Relaxed structures from a DFT study of an ordered monolayer of the alkyne C12H5F17 (R-C≡CH → RCC* + ½ H2, R = 1H,1H,2H,2H-perfluorodecyl) on bare Cu(111)

They can include metastable forms, forms that only their symmetry keeps from distorting, and reference structures, such as a clean host or a free molecule. Many lattices were held, and may come from another functional. Learned potentials proposed many of the starting structures, and made any amorphous part.

A free molecule (12 C, 17 F and 5 H atoms), relaxed in rev-vdW-DF2:
34
pbc="F F F"
C -0.961 -0.313 -7.506
C -0.291 -0.08 -6.528
C 0.49 0.193 -5.331
C -0.323 -0.098 -4.054
C 0.484 0.192 -2.807
F 1.624 -0.592 -2.768
F 0.9 1.509 -2.802
C -0.307 -0.066 -1.489
F -0.894 -1.302 -1.58
F -1.301 0.876 -1.404
C 0.535 -0.03 -0.167
F 1.237 -1.199 -0.07
F 1.417 1.008 -0.221
C -0.339 0.133 1.128
F -0.717 1.441 1.236
F -1.455 -0.644 1.011
C 0.412 -0.278 2.444
F 0.442 -1.641 2.519
F 1.691 0.193 2.39
C -0.265 0.28 3.746
F -1.621 0.176 3.624
F 0.065 1.598 3.88
C 0.167 -0.478 5.047
F -0.493 -1.669 5.102
F 1.512 -0.715 5.011
C -0.138 0.294 6.373
F 0.684 1.354 6.518
F 0.052 -0.542 7.418
F -1.42 0.724 6.388
H -1.543 -0.517 -8.38
H 1.404 -0.423 -5.334
H 0.817 1.246 -5.331
H -0.637 -1.151 -4.033
H -1.231 0.524 -4.029

A slab (24 C, 40 Cu, 34 F and 8 H atoms), relaxed in rev-vdW-DF2 with the first 20 atoms held:
106
Lattice="10.07 4.3604 0 -2.5175 4.3604 0 0 0 42" pbc="T T F"
Cu 0 1.453 1
Cu 2.518 1.453 1
Cu -1.259 3.634 1
Cu 1.259 3.634 1
Cu 3.776 3.634 1
Cu 6.294 3.634 1
Cu 2.518 5.814 1
Cu 5.035 5.814 1
Cu 7.553 5.814 1
Cu 6.294 7.994 1
Cu 1.259 0.727 3.055
Cu 0 2.907 3.055
Cu 2.517 2.907 3.055
Cu 5.035 2.907 3.055
Cu 1.259 5.087 3.055
Cu 3.776 5.087 3.055
Cu 6.294 5.087 3.055
Cu 8.811 5.087 3.055
Cu 5.035 7.267 3.055
Cu 7.553 7.267 3.055
Cu -1.239 2.181 5.134
Cu 1.255 2.192 5.133
Cu 3.758 2.183 5.138
Cu 0.002 4.379 5.145
Cu 2.514 4.367 5.123
Cu 7.546 4.353 5.14
Cu 3.781 6.548 5.117
Cu 6.287 6.55 5.141
Cu 5.052 4.371 5.183
Cu 10.052 4.373 5.184
Cu 7.599 5.832 7.145
Cu -1.249 3.618 7.178
Cu 3.779 3.644 7.181
Cu 1.269 3.723 7.218
Cu 2.506 5.838 7.159
Cu 0.032 1.454 7.342
Cu 2.51 1.483 7.281
Cu 6.275 3.643 7.273
Cu 5.036 5.76 7.26
Cu 6.351 8.022 7.316
C 1.302 2.25 8.711
C 5.033 7.039 8.656
C 7.545 3.81 9.23
C 1.305 3.248 9.477
H 7.505 5.822 9.905
H 1.094 5.264 10.023
C 7.549 4.797 10.314
C 1.302 4.289 10.499
H 3.484 4.501 10.583
H 9.721 4.749 10.577
H 6.64 4.651 10.924
H 0.479 4.098 11.207
C 8.809 4.628 11.186
C 2.636 4.348 11.271
F 5.364 2.345 11.616
H 6.308 7.986 11.641
F -1.124 2.578 11.749
H 2.796 3.403 11.81
C 2.628 5.498 12.267
C 8.82 5.664 12.29
F 1.087 1.187 12.635
F 4.93 5.355 12.737
F 1.399 5.608 12.881
F 7.623 5.647 12.967
C -0.099 1.093 13.323
C 3.714 5.329 13.375
F 7.326 8.54 13.806
F 3.531 4.09 13.928
F 6.489 3.249 13.993
F 0.211 3.335 14.03
C -0.052 2.089 14.534
C 3.733 6.378 14.541
F 2.248 1.732 15.033
F 6.041 6.113 15.062
F 2.511 6.379 15.139
F 8.798 6.456 15.137
C 1.024 1.755 15.631
C 4.814 6.105 15.652
F 0.746 0.518 16.137
F 4.575 4.867 16.179
F 1.346 4.015 16.33
F 7.602 4.02 16.319
C 1.067 2.774 16.83
C 4.828 7.141 16.836
F 3.37 2.466 17.358
F -0.16 2.792 17.422
F 6.119 2.782 17.427
F 7.138 6.87 17.37
C 2.134 2.443 17.934
C 5.903 6.841 17.944
F 1.889 1.19 18.421
F 5.671 5.592 18.449
F 2.38 4.698 18.694
F 8.671 4.744 18.679
C 2.144 3.432 19.15
C 5.906 7.845 19.147
F 4.468 3.183 19.732
F -1.846 3.24 19.753
F 0.932 3.395 19.77
F 7.206 3.462 19.758
C 3.222 3.132 20.245
C 6.974 7.551 20.254
F 3.023 1.919 20.803
F 6.771 6.34 20.817
F 3.113 4.076 21.208
F 9.371 4.139 21.212

A slab (24 C, 40 Cu, 34 F and 8 H atoms), relaxed in rev-vdW-DF2 with the first 20 atoms held:
106
Lattice="10.07 4.3604 0 -2.5175 4.3604 0 0 0 42" pbc="T T F"
Cu 0 1.453 1
Cu 2.518 1.453 1
Cu -1.259 3.634 1
Cu 1.259 3.634 1
Cu 3.776 3.634 1
Cu 6.294 3.634 1
Cu 2.518 5.814 1
Cu 5.035 5.814 1
Cu 7.553 5.814 1
Cu 6.294 7.994 1
Cu 1.259 0.727 3.055
Cu 0 2.907 3.055
Cu 2.517 2.907 3.055
Cu 5.035 2.907 3.055
Cu 1.259 5.087 3.055
Cu 3.776 5.087 3.055
Cu 6.294 5.087 3.055
Cu 8.811 5.087 3.055
Cu 5.035 7.267 3.055
Cu 7.553 7.267 3.055
Cu 0.005 0.007 5.108
Cu 3.775 2.183 5.128
Cu 0.012 4.364 5.134
Cu 2.507 4.372 5.132
Cu 5.038 4.371 5.116
Cu 7.543 4.37 5.141
Cu 6.287 6.548 5.122
Cu 8.799 6.539 5.15
Cu 1.284 2.185 5.183
Cu 3.764 6.545 5.225
Cu 3.777 3.674 7.13
Cu 0.006 1.451 7.203
Cu -1.267 3.648 7.191
Cu 6.327 8.052 7.162
Cu 2.529 1.454 7.309
Cu 1.261 3.57 7.252
Cu 6.294 3.627 7.259
Cu 2.503 5.85 7.311
Cu 5.028 5.871 7.255
Cu 7.576 5.877 7.29
C 1.265 5.068 8.701
C 6.182 5.187 8.654
C 6.564 4.326 9.485
C 1.326 4.173 9.58
H 4.566 6.818 10.309
H 1.231 2.223 10.372
C 6.972 3.513 10.616
H 6.636 8.134 10.632
C 1.404 3.26 10.713
H 3.565 2.916 10.798
C 8.283 4.014 11.264
C 2.773 3.356 11.427
H 0.599 3.511 11.427
H 6.165 3.553 11.368
H 8.246 5.105 11.409
H 3.023 4.41 11.614
F 5.959 6.339 12.476
F 2.54 1.275 12.58
C 5.91 7.718 12.62
C 2.739 2.635 12.765
F -1.801 3.29 12.798
F 2.509 6.435 12.938
F -0.321 0.805 13.39
F 7.317 3.649 13.382
C 7.163 8.16 13.436
F 1.683 3.091 13.519
F 4.414 4.132 13.521
C 4.061 2.812 13.588
C 7.159 7.705 14.941
F 6.986 6.35 14.966
C 4.03 2.376 15.096
F 1.229 5.401 15.133
F -0.549 3.115 15.164
F 3.832 6.232 15.297
F 8.621 3.947 15.562
F 1.043 0.709 15.699
F 3.038 3.068 15.722
C -1.622 3.712 15.755
F 5.689 3.941 15.798
C 5.371 2.618 15.887
C -1.669 3.278 17.268
F 8.216 6.288 17.321
C 2.8 6.586 17.411
F 0.697 3.038 17.496
F 2.573 5.243 17.495
F 5.157 6.25 17.614
F 7.344 8.261 17.865
F 4.29 2.894 18.007
F -0.211 4.994 18.048
C -0.377 3.638 18.085
F 6.866 3.893 18.15
C 4.118 6.911 18.208
C -0.416 3.199 19.589
F -0.586 1.848 19.658
C 4.084 6.496 19.719
F 3.891 5.149 19.811
F 1.965 2.968 19.881
F 6.447 6.165 20.007
F -1.462 3.816 20.213
F 5.573 2.781 20.342
C 0.867 3.544 20.415
F 8.158 3.784 20.535
F 1.051 4.88 20.479
C 5.385 6.82 20.525
F 0.7 3.07 21.671
F 5.205 6.405 21.8

A slab (24 C, 40 Cu, 34 F and 8 H atoms), relaxed in rev-vdW-DF2 with the first 20 atoms held:
106
Lattice="10.07 4.3604 0 -2.5175 4.3604 0 0 0 42" pbc="T T F"
Cu 0 1.453 1
Cu 2.518 1.453 1
Cu -1.259 3.634 1
Cu 1.259 3.634 1
Cu 3.776 3.634 1
Cu 6.294 3.634 1
Cu 2.518 5.814 1
Cu 5.035 5.814 1
Cu 7.553 5.814 1
Cu 6.294 7.994 1
Cu 1.259 0.727 3.055
Cu 0 2.907 3.055
Cu 2.517 2.907 3.055
Cu 5.035 2.907 3.055
Cu 1.259 5.087 3.055
Cu 3.776 5.087 3.055
Cu 6.294 5.087 3.055
Cu 8.811 5.087 3.055
Cu 5.035 7.267 3.055
Cu 7.553 7.267 3.055
Cu -1.258 2.196 5.138
Cu -2.503 4.36 5.126
Cu -0.004 4.363 5.132
Cu 5.035 4.365 5.117
Cu 7.543 4.363 5.136
Cu 6.279 6.537 5.142
Cu 1.267 2.189 5.157
Cu 3.763 2.194 5.157
Cu 2.513 4.36 5.153
Cu 3.783 6.554 5.153
Cu -0.022 1.432 7.167
Cu 2.513 5.829 7.159
Cu 7.575 5.831 7.197
Cu 6.308 8 7.192
Cu 2.524 1.479 7.278
Cu -1.285 3.623 7.293
Cu 1.29 3.628 7.251
Cu 6.352 3.636 7.252
Cu 3.78 3.659 7.261
Cu 5.047 5.845 7.259
C 0.036 4.535 8.692
C 5.08 4.523 8.667
C 0.075 3.513 9.426
C 5.494 3.724 9.538
H 0.048 1.499 10.075
H 3.378 6.178 10.325
C 0.148 2.517 10.492
H 2.313 2.265 10.655
C 5.831 2.869 10.661
H 5.505 7.389 10.713
H -0.704 2.676 11.178
C 1.478 2.643 11.269
C 7.155 3.276 11.349
H 5.012 2.932 11.397
H 1.67 3.698 11.509
H 7.161 4.357 11.552
F -1.269 4.874 12.327
F 4.811 5.532 12.447
C 1.42 1.868 12.572
C 4.746 6.901 12.67
F 1.195 5.686 12.796
F 7.102 6.826 12.921
F 0.336 2.275 13.316
C 2.72 2.036 13.434
F 6.128 2.774 13.414
F 3.067 3.36 13.409
C 5.975 7.303 13.546
F 8.56 4.309 13.568
C 2.642 1.563 14.928
F -0.191 4.595 14.919
F 5.773 5.424 14.982
C 5.93 6.779 15.027
F 2.423 5.352 15.191
F 8.29 6.57 15.323
F 1.647 2.262 15.544
F 4.847 7.338 15.64
F 4.325 3.069 15.701
C 3.965 1.755 15.762
C 7.188 7.125 15.902
F 7.321 8.484 15.918
F 1.046 4.368 17.327
C 1.332 5.701 17.277
F 6.922 5.267 17.377
C 7.09 6.621 17.392
F 3.667 5.265 17.545
F -0.623 2.029 17.711
F 2.831 2.04 17.853
F 6.001 7.2 17.976
F 5.443 2.928 18.097
C 2.637 5.956 18.12
F -1.57 3.955 18.303
C 8.343 6.959 18.278
C 2.537 5.511 19.621
F 2.287 4.172 19.675
F 8.08 5.108 19.772
C 8.247 6.461 19.762
F 4.884 5.104 19.963
F 0.548 1.874 20.135
F 4.032 1.823 20.224
F 7.174 7.048 20.368
C 3.824 5.767 20.475
F 4.114 7.082 20.543
C -0.574 2.419 20.65
F -0.402 3.753 20.778
F 3.596 5.308 21.727
F -0.786 1.891 21.877

A slab (40 Cu atoms), relaxed in rev-vdW-DF2 with the first 20 atoms held:
40
Lattice="10.07 4.3604 0 -2.5175 4.3604 0 0 0 42" pbc="T T F"
Cu 0 1.453 1
Cu 2.518 1.453 1
Cu -1.259 3.634 1
Cu 1.259 3.634 1
Cu 3.776 3.634 1
Cu 6.294 3.634 1
Cu 2.518 5.814 1
Cu 5.035 5.814 1
Cu 7.553 5.814 1
Cu 6.294 7.994 1
Cu 1.259 0.727 3.055
Cu 0 2.907 3.055
Cu 2.517 2.907 3.055
Cu 5.035 2.907 3.055
Cu 1.259 5.087 3.055
Cu 3.776 5.087 3.055
Cu 6.294 5.087 3.055
Cu 8.811 5.087 3.055
Cu 5.035 7.267 3.055
Cu 7.553 7.267 3.055
Cu 1.255 2.185 5.139
Cu 3.772 2.184 5.139
Cu -0.004 4.365 5.139
Cu 2.513 4.365 5.139
Cu 5.03 4.366 5.139
Cu 7.547 4.366 5.138
Cu 10.065 4.366 5.138
Cu 3.771 6.546 5.139
Cu 6.288 6.546 5.138
Cu 8.806 6.546 5.138
Cu -0.006 1.461 7.228
Cu 2.512 1.46 7.231
Cu -1.265 3.642 7.231
Cu 1.254 3.64 7.231
Cu 3.771 3.64 7.23
Cu 6.287 3.642 7.231
Cu 2.512 5.82 7.232
Cu 5.028 5.822 7.231
Cu 7.546 5.822 7.225
Cu 6.287 8.003 7.226

A slab (12 C, 24 Cu, 17 F and 4 H atoms), relaxed in rev-vdW-DF2 with the first 12 atoms held:
57
Lattice="5.035 4.3604 0 -2.5175 4.3604 0 0 0 42" pbc="T T F"
Cu 0 1.453 1
Cu -1.259 3.634 1
Cu 1.259 3.634 1
Cu 3.776 3.634 1
Cu 0 5.814 1
Cu 2.518 5.814 1
Cu 0 2.907 3.055
Cu 2.518 2.907 3.055
Cu -1.259 5.087 3.055
Cu 1.259 5.087 3.055
Cu 3.776 5.087 3.055
Cu 2.518 7.267 3.055
Cu 1.265 2.189 5.107
Cu 1.263 6.542 5.13
Cu 3.764 6.544 5.138
Cu 2.513 8.709 5.138
Cu -0.018 4.356 5.15
Cu 2.539 4.373 5.19
Cu 0.031 1.475 7.129
Cu 1.25 3.636 7.194
Cu -0.012 5.824 7.187
Cu -1.224 3.667 7.277
Cu 3.73 3.658 7.295
Cu 2.508 5.788 7.275
C 2.343 7.357 8.684
C 3.308 6.795 9.274
H 0.073 1.415 9.701
C -0.712 1.989 10.229
H 0.188 3.982 10.202
F 2.206 2.577 10.805
C -0.09 3.207 10.938
H 3.869 5.661 10.96
H -0.815 3.648 11.639
C 1.168 2.816 11.686
F 1.729 5.091 12.002
F 0.972 1.641 12.392
F 3.971 3.657 12.598
C 1.604 3.913 12.702
C 2.934 3.672 13.494
F 0.579 4.043 13.597
F 3.376 5.962 13.951
F 0.338 6.816 14.104
F -1.954 4.396 14.608
C 3.239 4.759 14.59
C 4.529 4.491 15.447
F 2.183 4.825 15.447
F -0.083 2.442 15.89
F 1.848 7.663 16.101
C -0.204 1.237 16.523
F -0.344 5.343 16.503
C 1.105 1.003 17.349
F 3.783 5.65 17.396
F 1.553 3.31 17.883
F -1.499 4.163 17.995
C 1.411 2.087 18.438
F 0.055 6.111 19.045
F 0.435 2.134 19.369

A slab (12 C, 24 Cu, 17 F and 4 H atoms), relaxed in rev-vdW-DF2 with the first 12 atoms held:
57
Lattice="5.035 4.3604 0 -2.5175 4.3604 0 0 0 42" pbc="T T F"
Cu 0 1.453 1
Cu -1.259 3.634 1
Cu 1.259 3.634 1
Cu 3.776 3.634 1
Cu 0 5.814 1
Cu 2.518 5.814 1
Cu 0 2.907 3.055
Cu 2.518 2.907 3.055
Cu -1.259 5.087 3.055
Cu 1.259 5.087 3.055
Cu 3.776 5.087 3.055
Cu 2.518 7.267 3.055
Cu -2.507 4.364 5.108
Cu 0.006 4.36 5.118
Cu 2.512 4.364 5.142
Cu 1.261 6.527 5.138
Cu 3.769 6.533 5.149
Cu 1.29 2.195 5.197
Cu 3.802 3.647 7.145
Cu 0.016 1.453 7.196
Cu -1.268 3.637 7.186
Cu 1.244 3.619 7.299
Cu -0.015 5.809 7.308
Cu 2.579 5.842 7.28
C 1.223 5.104 8.693
C 2.004 5.397 9.626
H 4.421 4.55 9.708
H 3.209 6.758 10.649
F 0.636 2.274 10.712
C 4.137 4.8 10.75
C 2.886 5.707 10.741
F -1.098 4.582 11.077
C 0.355 1.07 11.329
H 3.934 3.855 11.277
H 2.338 5.614 11.693
F 0.189 6.145 12.748
C 0.336 1.324 12.864
F -0.794 2.034 13.184
F 1.331 3.458 13.192
C 1.567 2.133 13.425
F -2.272 4.464 13.477
C 1.834 1.9 14.953
F 1.649 6.707 14.989
F -0.356 4.947 15.122
F 2.798 4.073 15.272
F 0.682 2.177 15.636
C 2.996 2.756 15.564
F 2.41 8.557 17.029
C 0.607 6.983 17.128
F 2.911 6.422 17.379
F 0.384 5.692 17.506
F 2.172 3.412 17.705
C 2.017 7.412 17.661
C 2.079 7.68 19.2
F 3.931 4.449 19.523
F -1.663 3.464 19.562
F 1.546 6.642 19.883

A slab (12 C, 24 Cu, 17 F and 4 H atoms), relaxed in rev-vdW-DF2 with the first 12 atoms held:
57
Lattice="5.035 4.3604 0 -2.5175 4.3604 0 0 0 42" pbc="T T F"
Cu 0 1.453 1
Cu -1.259 3.634 1
Cu 1.259 3.634 1
Cu 3.776 3.634 1
Cu 0 5.814 1
Cu 2.518 5.814 1
Cu 0 2.907 3.055
Cu 2.518 2.907 3.055
Cu -1.259 5.087 3.055
Cu 1.259 5.087 3.055
Cu 3.776 5.087 3.055
Cu 2.518 7.267 3.055
Cu -1.255 2.188 5.133
Cu -2.495 4.354 5.122
Cu 0.006 4.354 5.142
Cu 2.511 4.352 5.141
Cu 1.254 6.524 5.144
Cu 1.281 2.188 5.17
Cu -0.014 1.437 7.15
Cu 3.795 3.632 7.186
Cu 2.545 5.815 7.2
Cu -1.273 3.612 7.276
Cu 1.304 3.627 7.303
Cu 0.032 5.838 7.273
C 0.165 4.277 8.712
C -0.753 4.716 9.447
H -0.033 1.346 9.889
C 0.757 0.773 10.413
H 2.358 7.505 10.388
F 2.878 4.548 11.043
C 2.656 8.272 11.124
H 1.207 1.458 11.151
H -1.644 3.459 11.808
C 3.934 4.307 11.903
F 0.854 6.395 12.24
F 4.15 5.482 12.603
C 3.512 3.214 12.933
F 1.147 3.479 12.866
C 2.195 3.461 13.748
F 2.034 7.443 13.811
F -0.751 5.53 14.216
F 2.287 4.678 14.356
C 1.899 2.375 14.85
F -0.464 2.717 14.87
C 0.607 2.637 15.709
F 0.44 6.681 15.704
F 0.193 0.325 16.161
F 0.76 3.83 16.358
C 0.31 1.532 16.791
F 2.966 6.145 16.771
C -1.001 1.765 17.618
F 1.358 1.486 17.664
F 3.587 3.818 18.159
F -0.914 2.965 18.264
C 3.727 5.044 18.709
F 2.562 5.381 19.31
F -0.336 0.64 19.643

A slab (24 Cu atoms), relaxed in rev-vdW-DF2 with the first 12 atoms held:
24
Lattice="5.035 4.3604 0 -2.5175 4.3604 0 0 0 42" pbc="T T F"
Cu 0 1.453 1
Cu -1.259 3.634 1
Cu 1.259 3.634 1
Cu 3.776 3.634 1
Cu 0 5.814 1
Cu 2.518 5.814 1
Cu 0 2.907 3.055
Cu 2.518 2.907 3.055
Cu -1.259 5.087 3.055
Cu 1.259 5.087 3.055
Cu 3.776 5.087 3.055
Cu 2.518 7.267 3.055
Cu -1.257 2.18 5.135
Cu 1.261 2.181 5.135
Cu -2.515 4.36 5.135
Cu 0.002 4.361 5.135
Cu 2.52 4.36 5.135
Cu 1.261 6.54 5.135
Cu 0.006 1.453 7.219
Cu -1.253 3.633 7.22
Cu 1.266 3.631 7.221
Cu 3.782 3.632 7.219
Cu 0.007 5.811 7.22
Cu 2.523 5.812 7.219

A slab (12 C, 28 Cu, 17 F and 4 H atoms), relaxed in rev-vdW-DF2 with the first 14 atoms held:
61
Lattice="5.035 4.3604 0 -6.2938 2.1802 0 0 0 42" pbc="T T F"
Cu -2.518 1.453 1
Cu 0 1.453 1
Cu -3.776 3.634 1
Cu -1.259 3.634 1
Cu 1.259 3.634 1
Cu 3.776 3.634 1
Cu 0 5.814 1
Cu -1.259 0.727 3.055
Cu -5.035 2.907 3.055
Cu -2.518 2.907 3.055
Cu 0 2.907 3.055
Cu 2.517 2.907 3.055
Cu -1.259 5.087 3.055
Cu 1.259 5.087 3.055
Cu -3.779 2.161 5.141
Cu -2.515 4.35 5.126
Cu 2.51 4.357 5.144
Cu -1.273 2.164 5.152
Cu 1.263 2.187 5.151
Cu 0.011 4.352 5.151
Cu -1.232 6.518 5.159
Cu -0.005 1.439 7.2
Cu -3.768 3.637 7.197
Cu -1.277 3.619 7.212
Cu 3.8 3.61 7.181
Cu -2.494 1.462 7.279
Cu 1.254 3.569 7.276
Cu -0.027 5.837 7.344
C 1.152 5.121 8.694
C 1.839 4.459 9.509
H -0.513 0.34 10.023
H 2.855 2.775 10.247
C 2.596 3.802 10.562
C 3.885 4.579 10.917
H -1.402 1.22 11.299
F -4.539 2.609 11.492
H 1.955 3.712 11.457
F -1.166 4.803 11.463
C -1.625 6.006 11.971
C -5.428 2.437 12.524
F 0.42 1.493 12.915
F 3.847 3.52 13.039
F -2.505 2.639 13.295
F 0.799 4.9 13.325
C -4.68 1.77 13.733
C -3.446 2.577 14.286
F -3.855 3.84 14.598
F -0.533 5.966 14.752
F -0.624 2.88 15.139
F 2.644 5.037 15.273
C -2.788 1.949 15.572
C -1.55 2.74 16.132
F -1.971 3.978 16.525
F -3.729 1.907 16.56
F -0.322 0.856 16.951
F 1.301 3.112 17.058
C -0.842 2.052 17.351
C 0.338 2.872 17.976
F -1.751 1.83 18.343
F -0.094 4.049 18.476
F 0.872 2.142 18.981

A slab (12 C, 28 Cu, 17 F and 4 H atoms), relaxed in rev-vdW-DF2 with the first 14 atoms held:
61
Lattice="5.035 4.3604 0 -6.2938 2.1802 0 0 0 42" pbc="T T F"
Cu -2.518 1.453 1
Cu 0 1.453 1
Cu -3.776 3.634 1
Cu -1.259 3.634 1
Cu 1.259 3.634 1
Cu 3.776 3.634 1
Cu 0 5.814 1
Cu -1.259 0.727 3.055
Cu -5.035 2.907 3.055
Cu -2.518 2.907 3.055
Cu 0 2.907 3.055
Cu 2.517 2.907 3.055
Cu -1.259 5.087 3.055
Cu 1.259 5.087 3.055
Cu -1.254 2.169 5.127
Cu 1.274 2.165 5.135
Cu 2.522 4.336 5.145
Cu -3.767 2.188 5.155
Cu 0.025 4.332 5.157
Cu -2.518 4.354 5.155
Cu -1.264 6.519 5.153
Cu -0.01 1.432 7.198
Cu -2.51 1.458 7.189
Cu -1.238 3.599 7.207
Cu 0.023 5.78 7.2
Cu -3.794 3.573 7.318
Cu 1.24 3.615 7.3
Cu 3.844 3.649 7.282
C 2.551 2.779 8.674
C 3.089 3.576 9.484
H -5.683 2.333 9.957
H -1.71 1.11 10.351
C 3.547 4.411 10.584
C -1.234 6.43 10.855
H -1.002 5.388 11.124
F -3.547 3.129 11.438
H 2.974 4.151 11.491
F 0.289 2.127 11.616
C 0.438 0.802 11.99
C -4.381 2.783 12.472
F 0.83 5.809 12.731
F -0.387 0.598 13.079
F -1.653 3.831 13.251
F 2.141 2.755 13.462
C -3.976 3.607 13.747
C -2.497 3.403 14.24
F -2.293 2.073 14.455
F -4.807 3.259 14.769
F 0.188 4.368 15.082
F -2.366 5.508 15.36
C -2.149 4.177 15.569
C -0.672 3.981 16.07
F -0.477 2.656 16.334
F -2.983 3.741 16.558
F 2.048 5.013 16.943
F -0.487 6.124 17.13
C -0.314 4.791 17.365
C 1.157 4.604 17.872
F 1.407 3.313 18.181
F -1.142 4.407 18.379
F 1.318 5.356 18.983

A slab (12 C, 28 Cu, 17 F and 4 H atoms), relaxed in rev-vdW-DF2 with the first 14 atoms held:
61
Lattice="5.035 4.3604 0 -6.2938 2.1802 0 0 0 42" pbc="T T F"
Cu -2.518 1.453 1
Cu 0 1.453 1
Cu -3.776 3.634 1
Cu -1.259 3.634 1
Cu 1.259 3.634 1
Cu 3.776 3.634 1
Cu 0 5.814 1
Cu -1.259 0.727 3.055
Cu -5.035 2.907 3.055
Cu -2.518 2.907 3.055
Cu 0 2.907 3.055
Cu 2.517 2.907 3.055
Cu -1.259 5.087 3.055
Cu 1.259 5.087 3.055
Cu -3.78 2.16 5.14
Cu -2.515 4.347 5.121
Cu 2.508 4.355 5.141
Cu -1.275 2.16 5.151
Cu 1.26 2.188 5.153
Cu 0.011 4.35 5.154
Cu -1.231 6.516 5.158
Cu -0.008 1.44 7.2
Cu -3.775 3.638 7.19
Cu -1.279 3.617 7.205
Cu 3.792 3.609 7.167
Cu -2.498 1.464 7.278
Cu 1.254 3.571 7.296
Cu -0.036 5.835 7.346
C 1.128 5.126 8.708
C 1.9 4.514 9.484
H -3.989 4.088 9.884
H 3.843 4.028 10.067
C 2.815 3.95 10.471
F -1.583 3.782 10.598
C 2.506 2.476 10.811
H 2.78 4.575 11.38
H 1.616 2.399 11.453
C -2.639 3.926 11.478
F -3.054 2.65 11.828
F -1.357 5.706 12.401
C -2.082 4.598 12.77
F -0.349 2.946 12.877
F 3.143 2.833 13.52
C -1.171 3.698 13.675
F 0.777 5.051 13.958
F -1.963 2.854 14.397
C -0.274 4.531 14.662
F -1.022 5.555 15.165
F 0.777 2.512 15.371
C 0.299 3.695 15.859
F 2.591 4.373 15.875
C 1.457 4.426 16.632
F -0.712 3.438 16.738
F -3.924 1.375 16.811
F 1.76 2.438 17.937
F 4.167 3.661 17.96
C 1.764 3.802 18.036
F -1.751 1.212 18.602
C 3.146 4.226 18.638
F 0.794 4.186 18.912
F 3.204 3.816 19.923

A slab (28 Cu atoms), relaxed in rev-vdW-DF2 with the first 14 atoms held:
28
Lattice="5.035 4.3604 0 -6.2938 2.1802 0 0 0 42" pbc="T T F"
Cu -2.518 1.453 1
Cu 0 1.453 1
Cu -3.776 3.634 1
Cu -1.259 3.634 1
Cu 1.259 3.634 1
Cu 3.776 3.634 1
Cu 0 5.814 1
Cu -1.259 0.727 3.055
Cu -5.035 2.907 3.055
Cu -2.518 2.907 3.055
Cu 0 2.907 3.055
Cu 2.517 2.907 3.055
Cu -1.259 5.087 3.055
Cu 1.259 5.087 3.055
Cu -3.776 2.167 5.144
Cu -1.257 2.166 5.144
Cu 1.259 2.166 5.144
Cu -2.516 4.346 5.144
Cu 0.002 4.347 5.144
Cu 2.519 4.347 5.144
Cu -1.258 6.526 5.144
Cu -2.512 1.433 7.236
Cu 0.006 1.432 7.236
Cu -3.769 3.613 7.236
Cu -1.252 3.614 7.236
Cu 1.265 3.612 7.236
Cu 3.782 3.614 7.236
Cu 0.006 5.793 7.236
